Relaxed structures from a DFT study of B on Si's site next to S on Si's site in Si (Fd-3m)

They can include metastable forms, forms that only their symmetry keeps from distorting, and reference structures, such as a clean host or a free molecule. Many lattices were held, and may come from another functional. Learned potentials proposed many of the starting structures, and made any amorphous part.

A supercell with the defect (1 B, 1 S and 214 Si atoms, net moment 1 μB), relaxed in HSE06:
216
Lattice="16.3327 0 0 0 0 16.3327 0 -16.3327 0" pbc="T T T"
Si 0.676 -15.653 0.676
Si 6.113 -15.657 0.673
Si 11.565 -15.649 0.689
Si 3.397 -12.938 0.677
Si 8.845 -12.931 0.683
Si 14.289 -12.926 0.688
Si 0.679 -10.208 0.68
Si 6.124 -10.21 0.678
Si 11.571 -10.205 0.683
Si 3.404 -7.491 0.669
Si 8.85 -7.485 0.677
Si 14.296 -7.473 0.673
Si 0.68 -4.761 0.672
Si 6.13 -4.764 0.669
Si 11.577 -4.756 0.676
Si 3.401 -2.041 0.672
Si 8.847 -2.039 0.679
Si 14.292 -2.037 0.677
Si 4.759 -14.294 2.042
Si 15.65 -14.293 2.044
Si 2.036 -11.581 2.045
Si 7.485 -11.571 2.043
Si 12.929 -11.567 2.05
Si 4.763 -8.851 2.038
Si 10.209 -8.846 2.043
Si 15.651 -8.847 2.041
Si 2.042 -6.132 2.027
Si 7.489 -6.124 2.037
Si 12.934 -6.119 2.042
Si 4.77 -3.403 2.027
Si 10.22 -3.396 2.044
Si 15.652 -3.402 2.035
Si 2.041 -0.681 2.035
Si 7.487 -0.678 2.041
Si 12.932 -0.679 2.044
Si 10.206 -14.289 2.051
Si 3.397 -15.658 3.407
Si 8.854 -15.657 3.416
Si 14.289 -15.65 3.407
Si 0.677 -12.947 3.421
Si 6.125 -12.937 3.403
Si 11.571 -12.932 3.413
Si 3.404 -10.219 3.398
Si 8.85 -10.211 3.403
Si 14.296 -10.215 3.414
Si 0.687 -7.492 3.396
Si 6.131 -7.493 3.396
Si 11.577 -7.486 3.403
Si 3.416 -4.778 3.379
Si 8.859 -4.765 3.396
Si 14.298 -4.758 3.407
Si 0.682 -2.043 3.395
Si 6.13 -2.047 3.396
Si 11.586 -2.039 3.42
Si 2.056 -3.416 4.732
Si 2.038 -14.319 4.794
Si 7.485 -14.294 4.769
Si 12.933 -14.294 4.779
Si 4.763 -11.58 4.765
Si 10.208 -11.57 4.77
Si 15.648 -11.591 4.786
Si 2.042 -8.861 4.757
Si 7.49 -8.852 4.764
Si 12.934 -8.847 4.77
Si 4.771 -6.132 4.756
Si 10.218 -6.124 4.765
Si 15.653 -6.132 4.756
Si 7.501 -3.403 4.756
Si 12.957 -3.4 4.793
Si 4.771 -0.681 4.757
Si 10.23 -0.676 4.786
Si 15.655 -0.683 4.761
Si 6.121 -15.657 6.131
Si 3.396 -12.937 6.131
Si 8.851 -12.937 6.13
Si 0.681 -10.216 6.127
Si 6.13 -10.22 6.123
Si 11.575 -10.212 6.131
Si 3.417 -7.509 6.11
Si 8.858 -7.491 6.123
Si 14.297 -7.481 6.13
Si 0.725 -4.792 6.096
Si 6.148 -4.778 6.11
Si 11.576 -4.757 6.131
Si 3.429 -2.085 6.099
Si 8.855 -2.041 6.127
Si 0.651 -15.679 6.166
Si 11.605 -15.659 6.162
Si 14.297 -12.964 6.162
Si 14.32 -2.014 6.164
Si 15.702 -3.445 7.444
Si 2.079 -0.73 7.448
Si 4.733 -14.318 7.489
Si 10.216 -14.293 7.492
Si 2.035 -11.577 7.492
Si 7.482 -11.583 7.492
Si 12.93 -11.578 7.495
Si 4.771 -8.862 7.485
Si 15.651 -8.854 7.486
Si 10.22 -8.843 7.491
Si 2.057 -6.158 7.471
Si 7.5 -6.132 7.486
Si 12.957 -6.095 7.489
Si 4.797 -3.416 7.47
Si 10.216 -3.396 7.492
Si 7.493 -0.68 7.487
Si 15.627 -14.343 7.562
Si 12.986 -0.657 7.561
Si 3.401 -10.216 8.847
Si 8.846 -10.208 8.848
Si 0.682 -7.494 8.845
Si 6.131 -7.492 8.841
Si 11.586 -7.468 8.85
Si 3.432 -4.792 8.801
Si 8.855 -4.761 8.847
S 0.767 -2.13 8.76
Si 6.132 -2.043 8.846
Si 11.581 -2.036 8.85
Si 3.362 -15.679 8.876
Si 8.851 -15.652 8.851
Si 0.676 -12.94 8.852
Si 6.107 -12.947 8.85
Si 11.567 -12.93 8.858
Si 14.291 -10.212 8.852
Si 14.318 -4.724 8.874
Si 14.376 -15.736 9.026
Si 1.965 -14.343 10.232
Si 7.483 -14.293 10.209
Si 12.932 -14.294 10.219
Si 4.742 -11.59 10.212
Si 10.205 -11.565 10.212
Si 15.646 -11.576 10.214
Si 2.04 -8.854 10.208
Si 7.487 -8.847 10.21
Si 12.932 -8.845 10.209
Si 4.771 -6.132 10.208
Si 10.23 -6.101 10.212
Si 15.654 -6.127 10.206
Si 2.083 -3.444 10.156
Si 7.492 -3.402 10.208
Si 12.986 -3.323 10.23
Si 4.766 -0.683 10.205
Si 10.215 -0.675 10.213
B 15.337 -0.36 10.523
Si 0.501 -15.736 11.484
Si 0.653 -4.724 11.541
Si 3.364 -2.015 11.54
Si 14.378 -1.856 11.482
Si 6.121 -15.65 11.571
Si 11.566 -15.64 11.581
Si 3.365 -12.964 11.562
Si 8.839 -12.925 11.572
Si 14.279 -12.929 11.582
Si 0.675 -10.212 11.569
Si 6.113 -10.214 11.564
Si 11.565 -10.201 11.572
Si 3.396 -7.481 11.562
Si 8.855 -7.472 11.563
Si 14.289 -7.482 11.571
Si 6.121 -4.758 11.563
Si 11.606 -4.724 11.56
Si 8.851 -2.037 11.568
Si 4.749 -14.294 12.927
Si 10.199 -14.286 12.935
Si 15.641 -14.294 12.928
Si 2.033 -11.577 12.929
Si 7.476 -11.566 12.932
Si 12.926 -11.56 12.935
Si 4.757 -8.845 12.926
Si 10.206 -8.837 12.931
Si 15.651 -8.845 12.928
Si 2.039 -6.095 12.903
Si 7.485 -6.119 12.926
Si 12.933 -6.109 12.926
Si 4.734 -3.4 12.903
Si 10.216 -3.394 12.928
Si 15.63 -3.323 12.874
Si 1.966 -0.657 12.874
Si 7.484 -0.679 12.928
Si 12.933 -0.667 12.927
Si 3.365 -15.66 14.255
Si 8.839 -15.649 14.295
Si 14.279 -15.639 14.294
Si 0.67 -12.929 14.292
Si 6.115 -12.932 14.289
Si 11.565 -12.926 14.295
Si 3.396 -10.212 14.284
Si 8.845 -10.205 14.29
Si 14.288 -10.2 14.295
Si 0.677 -7.468 14.274
Si 6.125 -7.485 14.284
Si 11.571 -7.475 14.289
Si 3.397 -4.757 14.284
Si 8.851 -4.756 14.283
Si 14.299 -4.724 14.254
Si 0.678 -2.036 14.28
Si 6.107 -2.038 14.274
Si 11.569 -2.03 14.291
Si 2.035 -14.293 15.644
Si 2.037 -8.843 15.64
Si 4.763 -6.123 15.642
Si 15.648 -6.101 15.63
Si 2.036 -3.396 15.644
Si 7.482 -3.396 15.639
Si 12.933 -3.393 15.643
Si 4.741 -0.676 15.63
Si 15.647 -0.675 15.644
Si 7.477 -14.29 15.655
Si 12.925 -14.286 15.662
Si 4.757 -11.569 15.652
Si 10.205 -11.566 15.655
Si 15.647 -11.565 15.655
Si 7.484 -8.845 15.65
Si 12.929 -8.837 15.655
Si 10.209 -6.118 15.651
Si 10.206 -0.675 15.654
